Relaxed structures from a DFT study of As on Ga's site at the As core of the 90° Shockley partial in GaAs (F-43m)

They can include metastable forms and reference structures, such as a clean host or a free molecule. Learned potentials proposed many of the starting structures, and made any amorphous part.

The defect in the dipole's cell (As289Ga287), relaxed in r2SCAN:
576
Lattice="19.6274 -19.6999 0.0151 21.968 19.6999 -0.0305 0 0 16.0337" pbc="T T T"
As 10.99 -10.259 0.027
As 17.989 -10.232 0.004
Ga 20.307 -9.425 0.002
As 20.328 -6.968 0.005
As 27.201 -6.995 0.001
Ga 22.643 -6.152 0.002
Ga 29.505 -6.207 0.02
Ga 8.596 -6.118 0.017
As 29.554 -3.753 0.017
As 8.503 -3.662 0.015
As 22.752 -3.693 0
Ga 3.812 -2.868 0.012
Ga 18.186 -2.865 0
Ga 25.069 -2.87 -0.007
As 18.525 -0.422 0
Ga 1.115 0.416 0.015
As 21.129 2.872 -0.003
As 14.358 3 -0.009
Ga 23.458 3.707 -0.004
Ga 16.638 3.752 0.001
As 16.711 6.188 0.007
As 23.581 6.162 0.001
Ga 32.953 6.946 0.002
Ga 19.004 6.994 0
Ga 25.913 6.972 0.008
As 12.137 9.41 -0.012
As 19.023 9.441 0.004
As 25.948 9.434 0.001
Ga 14.43 10.208 0.028
Ga 21.32 10.266 -0.004
Ga 28.274 10.257 0.013
As 21.28 12.721 -0.01
As 28.247 12.722 -0.006
Ga 16.685 13.471 -0.008
Ga 23.584 13.542 -0.013
As 23.474 15.998 -0.025
Ga 18.852 16.796 -0.024
As 3.453 -0.417 0.073
Ga 7.911 0.395 0.055
Ga 30.531 3.57 0.144
As 30.615 6.071 0.055
As 14.402 12.649 0.071
Ga 31.861 -3.002 0.219
Ga 13.886 0.618 0.269
As 32.374 -0.612 0.739
Ga 11.643 0.608 1.302
As 34.691 -0.593 1.719
Ga 12.178 -6.049 1.942
As 12.239 -3.568 1.851
Ga 24.308 0.423 1.937
As 10.972 2.93 1.895
As 34.208 3.611 1.916
Ga 8.711 7.009 1.945
As 17.029 -16.81 1.993
Ga 19.327 -15.979 2.009
As 19.191 -13.527 2.008
As 26.054 -13.508 1.987
Ga 14.575 -12.675 2.012
Ga 21.495 -12.713 2.007
As 21.446 -10.261 2.006
As 28.311 -10.26 1.989
As 14.503 -10.213 2.005
Ga 30.62 -9.51 2.002
Ga 9.816 -9.391 2.029
Ga 16.833 -9.4 2.012
Ga 23.746 -9.441 2.007
As 30.606 -7.082 2.011
As 23.759 -6.993 2.006
As 9.83 -6.899 2.016
As 16.853 -6.941 2.018
Ga 26.06 -6.198 2.002
Ga 19.188 -6.139 2.012
As 26.125 -3.75 2.001
As 5.026 -3.672 2.025
As 19.303 -3.683 2.017
Ga 28.42 -2.988 2.014
Ga 35.092 -3.017 2.003
Ga 21.638 -2.855 2.004
Ga 14.681 -2.808 1.978
As 28.678 -0.552 1.958
As 21.957 -0.408 1.987
Ga 17.495 0.412 2.032
Ga 39.285 0.432 1.964
As 4.249 2.87 1.995
As 17.711 2.87 2.005
As 24.611 2.87 1.992
Ga 20.011 3.7 2.006
Ga 26.98 3.661 2.007
Ga 6.502 3.752 1.958
Ga 13.213 3.819 1.969
As 27.088 6.133 2.006
As 13.274 6.238 2.002
As 20.127 6.156 2.005
As 34.219 6.181 2.008
Ga 29.44 6.938 2.047
Ga 15.576 6.986 2.011
Ga 22.435 6.987 2.006
As 15.582 9.422 2.027
As 22.472 9.445 2.003
As 29.464 9.427 2.017
Ga 17.871 10.244 2.009
Ga 24.788 10.27 2.003
As 17.831 12.693 2.006
As 24.761 12.731 1.996
Ga 20.116 13.525 1.997
Ga 27.08 13.567 2.001
As 20.006 15.979 1.982
Ga 22.287 16.815 1.977
As 21.967 19.273 1.979
Ga 32.888 -6.294 2.117
Ga 7.346 -2.794 2.062
As 15.207 -0.399 2.06
Ga 4.654 0.421 2.062
As 32.844 -3.862 2.243
As 7.035 -0.341 2.201
As 31.498 2.637 2.197
Ga 30.872 0.338 2.462
As 11.754 -0.363 3.631
Ga 35.679 0.428 3.835
Ga 11.19 -2.751 3.912
As 38.07 -0.416 3.901
Ga 27.599 0.387 3.924
Ga 9.863 3.799 3.924
As 9.852 6.231 3.942
As 20.46 -16.823 4.015
Ga 22.75 -15.995 4.019
As 15.716 -13.517 4.02
As 22.631 -13.545 4.013
Ga 18.037 -12.702 4.016
Ga 24.921 -12.725 4.007
As 10.986 -10.265 4.022
As 24.87 -10.28 4.008
As 17.987 -10.246 4.012
Ga 27.165 -9.484 4
Ga 13.312 -9.382 4.004
Ga 20.305 -9.435 4.012
As 27.155 -7.053 4.008
As 20.329 -6.98 4.011
As 13.325 -6.895 3.983
Ga 29.464 -6.344 4.016
Ga 22.64 -6.156 4.01
Ga 15.683 -6.104 4.021
Ga 8.674 -6.003 4.027
As 29.444 -3.933 4.006
As 36.231 -3.756 4.022
As 22.746 -3.702 4.008
As 15.774 -3.639 4.031
As 8.7 -3.496 4.03
Ga 3.786 -2.88 4.017
Ga 25.056 -2.885 4.005
Ga 18.156 -2.846 4.02
As 3.448 -0.424 4.014
As 25.306 -0.433 3.986
Ga 1.134 0.42 3.99
Ga 14.051 0.396 4.046
Ga 20.861 0.421 4.027
As 14.285 2.869 3.956
As 21.141 2.873 4.008
As 35.484 2.904 3.969
As 7.58 2.996 3.987
Ga 16.578 3.685 4.003
Ga 23.469 3.703 4.004
Ga 37.827 3.733 3.957
As 16.682 6.14 4.013
As 23.594 6.164 4.005
Ga 32.942 6.939 4.022
Ga 12.141 7.016 4.004
Ga 18.981 6.963 4.008
Ga 25.926 6.984 4.007
As 12.132 9.443 4.011
As 19.011 9.417 4.008
As 25.97 9.455 4.004
Ga 14.44 10.197 4.039
Ga 21.309 10.251 4.007
Ga 28.302 10.298 4.012
As 21.271 12.707 4
As 28.307 12.783 4
Ga 16.685 13.489 4.017
Ga 23.573 13.531 3.996
As 23.456 15.986 3.985
Ga 18.846 16.827 3.973
As 18.514 -0.404 4.078
As 28.053 2.817 4.065
Ga 30.45 3.571 4.136
As 30.596 6.068 4.07
As 14.421 12.627 4.079
Ga 31.65 -3.048 4.251
Ga 8.073 0.606 4.287
As 31.113 -0.657 4.779
Ga 10.311 0.597 5.326
As 28.821 -0.639 5.776
As 34.761 -0.453 5.899
Ga 39.251 0.422 5.917
As 10.945 2.92 5.904
As 16.979 -16.819 6.007
Ga 19.293 -15.994 6.016
As 19.18 -13.538 6.023
As 26.053 -13.507 6.025
Ga 14.522 -12.693 6.019
Ga 21.487 -12.722 6.021
As 21.44 -10.267 6.019
As 28.314 -10.263 6.003
As 14.491 -10.228 6.005
Ga 30.615 -9.486 6.032
Ga 9.818 -9.395 6.029
Ga 16.825 -9.419 6.014
Ga 23.74 -9.446 6.011
As 30.606 -7.057 6.042
As 16.855 -6.961 6.01
As 23.754 -6.998 6.015
As 9.829 -6.904 6.028
Ga 19.188 -6.151 6.014
Ga 26.058 -6.211 6.013
Ga 12.175 -6.051 6.007
As 26.113 -3.766 6.016
As 5 -3.702 6.013
As 19.308 -3.697 6.012
As 12.227 -3.565 6.005
Ga 28.41 -3.042 5.992
Ga 21.641 -2.866 6.015
Ga 35.07 -2.926 6.003
Ga 7.306 -2.814 6.013
As 21.966 -0.42 6.026
Ga 24.279 0.433 6.012
As 4.245 2.874 6.011
As 17.689 2.866 6.014
As 24.575 2.879 6.03
Ga 13.233 3.712 5.969
Ga 20.004 3.69 6.01
Ga 26.917 3.696 6.034
Ga 34.197 3.71 6.008
Ga 6.509 3.753 6.017
As 20.122 6.149 6.013
As 13.261 6.162 5.991
As 27.075 6.156 6.021
As 34.162 6.165 6.017
Ga 8.717 6.999 5.963
Ga 15.557 6.96 6.019
Ga 22.433 6.976 6.01
Ga 29.426 6.964 6.045
As 15.576 9.403 6.039
As 22.469 9.435 6.009
As 29.458 9.443 6.023
Ga 17.868 10.226 6.012
Ga 24.784 10.256 6.007
As 17.837 12.673 6.008
As 24.751 12.715 6
Ga 20.115 13.533 6
Ga 27.067 13.544 5.997
As 20.001 15.993 5.983
Ga 22.286 16.826 5.986
As 21.976 19.287 5.958
Ga 32.901 -6.29 6.095
Ga 14.637 -2.779 6.057
As 6.753 -0.404 6.093
Ga 4.474 0.411 6.053
Ga 17.318 0.421 6.074
As 31.876 2.825 6.133
As 32.864 -3.856 6.172
As 14.926 -0.33 6.198
Ga 32.525 0.448 6.442
As 10.201 -0.39 7.635
Ga 10.813 -2.776 7.912
As 25.494 -0.423 7.946
Ga 27.886 0.415 7.906
Ga 35.921 0.397 7.863
Ga 9.881 3.769 7.923
As 20.444 -16.826 8.021
Ga 22.736 -15.997 8.024
As 15.689 -13.527 8.024
As 22.637 -13.54 8.023
Ga 18.013 -12.706 8.025
Ga 24.918 -12.68 8.016
As 10.983 -10.25 8.039
As 17.976 -10.247 8.023
As 24.886 -10.237 8.017
Ga 13.317 -9.413 8.014
Ga 20.297 -9.433 8.022
Ga 27.189 -9.44 8.007
As 20.325 -6.975 8.024
As 27.203 -6.993 8.018
As 13.355 -6.941 7.99
Ga 22.642 -6.153 8.021
Ga 29.507 -6.204 8.038
Ga 8.596 -6.118 8.034
Ga 15.703 -6.138 8.017
As 36.219 -3.782 7.995
As 8.503 -3.662 8.032
As 15.827 -3.683 8.013
As 22.758 -3.693 8.021
As 29.559 -3.748 8.033
Ga 3.81 -2.868 8.029
Ga 18.184 -2.867 8.02
Ga 25.076 -2.866 8.015
As 18.523 -0.423 8.021
As 38.219 -0.43 7.953
Ga 1.107 0.414 8.033
Ga 20.839 0.423 8.009
As 35.439 2.835 7.982
As 7.64 2.875 7.995
As 21.122 2.872 8.024
As 28.174 2.856 7.99
As 14.357 3 8.007
Ga 23.446 3.709 8.03
Ga 37.756 3.716 7.986
Ga 16.637 3.753 8.018
As 9.848 6.202 7.961
As 16.711 6.188 8.024
As 23.58 6.164 8.021
Ga 12.145 6.978 7.993
Ga 19.004 6.995 8.018
Ga 25.913 6.977 8.025
Ga 32.936 6.963 8.024
As 12.138 9.409 8.005
As 19.023 9.443 8.021
As 25.947 9.437 8.02
Ga 14.432 10.206 8.045
Ga 21.32 10.268 8.012
Ga 28.275 10.257 8.029
As 21.279 12.723 8.006
As 28.248 12.721 8.011
Ga 16.684 13.473 8.004
Ga 23.583 13.544 8.004
As 23.471 15.999 7.992
Ga 18.843 16.804 7.99
As 3.448 -0.417 8.091
Ga 7.912 0.394 8.072
Ga 30.583 3.619 8.106
As 30.601 6.104 8.052
As 14.404 12.646 8.087
Ga 31.868 -3.014 8.231
Ga 13.885 0.618 8.285
As 32.421 -0.621 8.731
Ga 11.642 0.608 9.319
As 34.718 -0.607 9.746
As 12.238 -3.568 9.868
As 10.973 2.93 9.911
As 16.984 -16.813 10.01
Ga 19.294 -15.984 10.021
As 19.181 -13.532 10.024
As 26.058 -13.508 10.003
Ga 14.477 -12.74 10.03
Ga 21.488 -12.714 10.023
As 14.471 -10.259 10.024
As 21.447 -10.259 10.022
As 28.313 -10.26 10.006
Ga 30.621 -9.51 10.019
Ga 9.818 -9.389 10.049
Ga 16.807 -9.43 10.03
Ga 23.749 -9.433 10.023
As 30.608 -7.082 10.027
As 16.841 -6.963 10.035
As 23.771 -6.982 10.023
As 9.829 -6.898 10.034
Ga 19.178 -6.151 10.029
Ga 26.076 -6.176 10.019
Ga 12.178 -6.049 9.959
As 5.026 -3.673 10.041
As 19.302 -3.691 10.035
As 26.164 -3.719 10.018
Ga 35.1 -3.027 10.019
Ga 21.638 -2.857 10.021
Ga 28.467 -2.934 10.033
Ga 14.679 -2.808 9.996
As 28.784 -0.476 9.972
As 21.964 -0.409 10.005
Ga 24.318 0.427 9.956
Ga 39.267 0.433 9.979
As 4.257 2.869 10.006
As 17.705 2.871 10.024
As 24.631 2.873 10.012
Ga 34.152 3.574 10.009
Ga 20.002 3.703 10.027
Ga 27.009 3.666 10.026
Ga 6.508 3.752 9.971
Ga 13.213 3.819 9.986
As 27.089 6.137 10.024
As 34.106 6.075 10.012
As 13.274 6.237 10.019
As 20.127 6.158 10.023
Ga 8.714 7.009 9.961
Ga 15.577 6.986 10.029
Ga 22.435 6.991 10.025
As 15.583 9.422 10.044
As 22.472 9.449 10.02
As 29.465 9.429 10.035
Ga 17.87 10.247 10.025
Ga 24.787 10.272 10.022
As 17.828 12.696 10.022
As 24.761 12.732 10.013
Ga 20.114 13.527 10.012
Ga 27.081 13.565 10.019
As 19.999 15.981 9.996
Ga 22.281 16.817 9.993
As 21.954 19.274 9.995
Ga 32.891 -6.298 10.133
Ga 7.346 -2.795 10.079
As 15.204 -0.399 10.077
Ga 4.654 0.42 10.077
Ga 17.491 0.413 10.05
Ga 29.438 6.942 10.066
As 7.035 -0.342 10.217
As 31.704 2.773 10.164
As 32.85 -3.865 10.257
Ga 31.029 0.396 10.471
As 11.753 -0.363 11.648
Ga 11.189 -2.751 11.928
As 38.073 -0.425 11.926
Ga 27.642 0.404 11.929
Ga 35.687 0.417 11.892
Ga 9.864 3.799 11.94
As 20.471 -16.824 12.009
Ga 22.758 -15.994 12.024
As 15.689 -13.539 12.025
As 22.635 -13.544 12.025
Ga 18.014 -12.714 12.026
Ga 24.924 -12.721 12.021
As 10.986 -10.263 12.045
As 17.979 -10.256 12.027
As 24.874 -10.275 12.023
Ga 27.168 -9.479 12.014
Ga 13.308 -9.384 12.02
Ga 20.299 -9.438 12.026
As 20.33 -6.982 12.027
As 27.161 -7.045 12.023
As 13.324 -6.897 11.998
Ga 29.47 -6.334 12.03
Ga 22.643 -6.153 12.024
Ga 15.681 -6.107 12.036
Ga 8.674 -6.004 12.045
As 29.458 -3.919 12.022
As 36.23 -3.758 12.047
As 22.757 -3.698 12.021
As 15.774 -3.641 12.046
As 8.699 -3.497 12.047
Ga 3.786 -2.88 12.032
Ga 25.071 -2.876 12.018
Ga 18.154 -2.847 12.034
As 3.448 -0.425 12.029
As 25.341 -0.423 11.994
Ga 1.133 0.419 12.002
Ga 20.86 0.423 12.04
As 14.282 2.869 11.974
As 21.142 2.874 12.021
As 35.421 2.861 12.002
As 7.582 2.995 12.003
Ga 16.573 3.686 12.022
Ga 23.472 3.704 12.014
Ga 37.764 3.704 11.98
As 16.681 6.141 12.031
As 9.853 6.231 11.958
As 23.597 6.166 12.022
Ga 32.944 6.944 12.028
Ga 12.142 7.016 12.02
Ga 18.979 6.966 12.025
Ga 25.931 6.986 12.028
As 12.133 9.442 12.027
As 19.01 9.419 12.025
As 25.971 9.456 12.022
Ga 21.307 10.253 12.024
Ga 28.304 10.295 12.034
As 21.27 12.709 12.016
As 28.308 12.78 12.018
Ga 16.685 13.489 12.036
Ga 23.572 13.532 12.013
As 23.455 15.986 11.999
Ga 18.847 16.822 11.994
As 18.514 -0.405 12.092
Ga 14.049 0.396 12.064
As 28.15 2.827 12.054
As 30.602 6.094 12.099
Ga 14.44 10.197 12.056
As 14.421 12.627 12.098
Ga 30.581 3.608 12.176
Ga 31.666 -3.038 12.264
Ga 8.073 0.606 12.303
As 31.148 -0.634 12.794
Ga 10.31 0.597 13.344
As 28.844 -0.626 13.788
As 34.763 -0.469 13.944
Ga 39.263 0.419 13.935
As 10.943 2.92 13.922
As 17.029 -16.82 13.985
Ga 19.327 -15.989 14.008
As 19.187 -13.535 14.028
As 26.053 -13.506 14.04
Ga 14.527 -12.692 14.029
Ga 21.492 -12.717 14.03
As 21.444 -10.263 14.032
As 28.314 -10.263 14.019
As 14.494 -10.228 14.019
Ga 30.614 -9.486 14.047
Ga 16.827 -9.417 14.029
Ga 23.744 -9.442 14.025
As 16.856 -6.96 14.025
As 23.759 -6.993 14.03
As 9.83 -6.906 14.047
Ga 26.062 -6.205 14.029
Ga 12.175 -6.05 14.022
Ga 19.19 -6.149 14.029
As 26.123 -3.759 14.03
As 5 -3.702 14.029
As 19.31 -3.695 14.024
As 12.226 -3.565 14.02
Ga 28.422 -3.031 14.008
Ga 21.644 -2.864 14.025
Ga 35.072 -2.936 14.037
Ga 7.306 -2.814 14.029
As 21.972 -0.418 14.033
Ga 24.286 0.435 14.013
As 4.246 2.875 14.022
As 17.689 2.866 14.029
As 24.597 2.88 14.024
Ga 13.231 3.712 13.988
Ga 20.005 3.69 14.022
Ga 26.95 3.69 14.02
Ga 6.509 3.753 14.032
As 20.122 6.15 14.028
As 13.26 6.162 14.009
As 27.083 6.152 14.039
As 34.172 6.156 14.029
Ga 8.717 6.999 13.979
Ga 15.556 6.961 14.036
Ga 22.434 6.977 14.025
As 22.469 9.435 14.025
As 29.462 9.438 14.047
Ga 17.867 10.226 14.03
Ga 24.784 10.255 14.025
As 17.836 12.673 14.028
As 24.751 12.715 14.016
Ga 20.116 13.53 14.018
Ga 27.067 13.544 14.014
As 20.006 15.988 14.001
Ga 22.29 16.824 14.002
As 21.984 19.284 13.975
Ga 9.821 -9.398 14.051
As 30.605 -7.057 14.057
Ga 32.897 -6.286 14.112
Ga 14.637 -2.779 14.072
As 6.753 -0.404 14.108
Ga 4.474 0.411 14.066
Ga 17.317 0.422 14.089
Ga 34.245 3.696 14.054
Ga 29.435 6.957 14.087
As 15.575 9.404 14.057
As 32.86 -3.852 14.196
As 14.926 -0.33 14.214
As 31.911 2.832 14.216
Ga 32.535 0.447 14.494
As 10.2 -0.39 15.652
Ga 10.813 -2.776 15.928
Ga 27.863 0.404 15.922
Ga 35.948 0.386 15.888
Ga 9.877 3.769 15.941
As 20.454 -16.824 16.031
Ga 15.93 -15.952 16.002
Ga 22.742 -15.996 16.037
As 15.728 -13.505 16.028
As 22.637 -13.539 16.037
Ga 18.043 -12.688 16.035
Ga 24.918 -12.68 16.031
As 24.885 -10.238 16.032
Ga 13.322 -9.409 16.027
Ga 27.189 -9.441 16.022
As 13.356 -6.938 16.005
Ga 15.706 -6.134 16.032
As 36.224 -3.784 16.023
As 15.828 -3.68 16.027
As 25.476 -0.428 15.955
As 38.238 -0.439 15.976
Ga 20.843 0.423 16.018
As 28.136 2.843 15.999
As 7.635 2.876 16.013
As 35.631 2.851 15.95
As 9.847 6.203 15.978
Ga 12.143 6.979 16.01
